Relaxed surfaces of Ti9C8Si2 (P-3m1)

Miller indices refer to the conventional cell with roughly a = 3.1 Å, c = 26.0 Å. A slab's termination, or an adsorbate's site, needn't be the most stable one. Unless it was free, the lattice is the bulk crystal's, which may come from another functional.

A (0001) slab with Si4 beyond the crystal's formula (C16Si8Ti18), relaxed in r2SCAN:
42
Lattice="3.062 0 0 0 5.3035 0 0 0 43.0224" pbc="T T F"
Si 1.531 2.964 7.323
Si 0 5.036 7.254
Si 0 0.173 9.59
Si 1.531 2.463 9.636
Ti 1.531 4.41 11.608
Ti 0 1.774 11.659
C 1.531 0.875 12.738
C 0 3.543 12.726
Ti 1.531 2.656 14.077
Ti 0 5.3 14.067
C 0 1.768 15.266
C 1.531 4.418 15.266
Ti 1.531 0.884 16.534
Ti 0 3.536 16.535
C 0 0 17.769
C 1.531 2.651 17.77
Ti 0 1.768 19.017
Ti 1.531 4.42 19.018
C 1.531 0.884 20.265
C 0 3.536 20.265
Ti 0 0 21.511
Ti 1.531 2.652 21.511
C 0 1.768 22.758
C 1.531 4.42 22.758
Ti 1.531 0.884 24.004
Ti 0 3.536 24.005
C 0 0 25.253
C 1.531 2.652 25.252
Ti 0 1.767 26.487
Ti 1.531 4.419 26.488
C 1.531 0.885 27.756
C 0 3.535 27.757
Ti 1.531 2.648 28.945
Ti 0 0.004 28.956
C 0 1.761 30.296
C 1.531 4.429 30.285
Ti 1.531 0.893 31.415
Ti 0 3.53 31.363
Si 1.531 2.841 33.386
Si 0 5.131 33.432
Si 1.531 2.34 35.699
Si 0 0.268 35.769
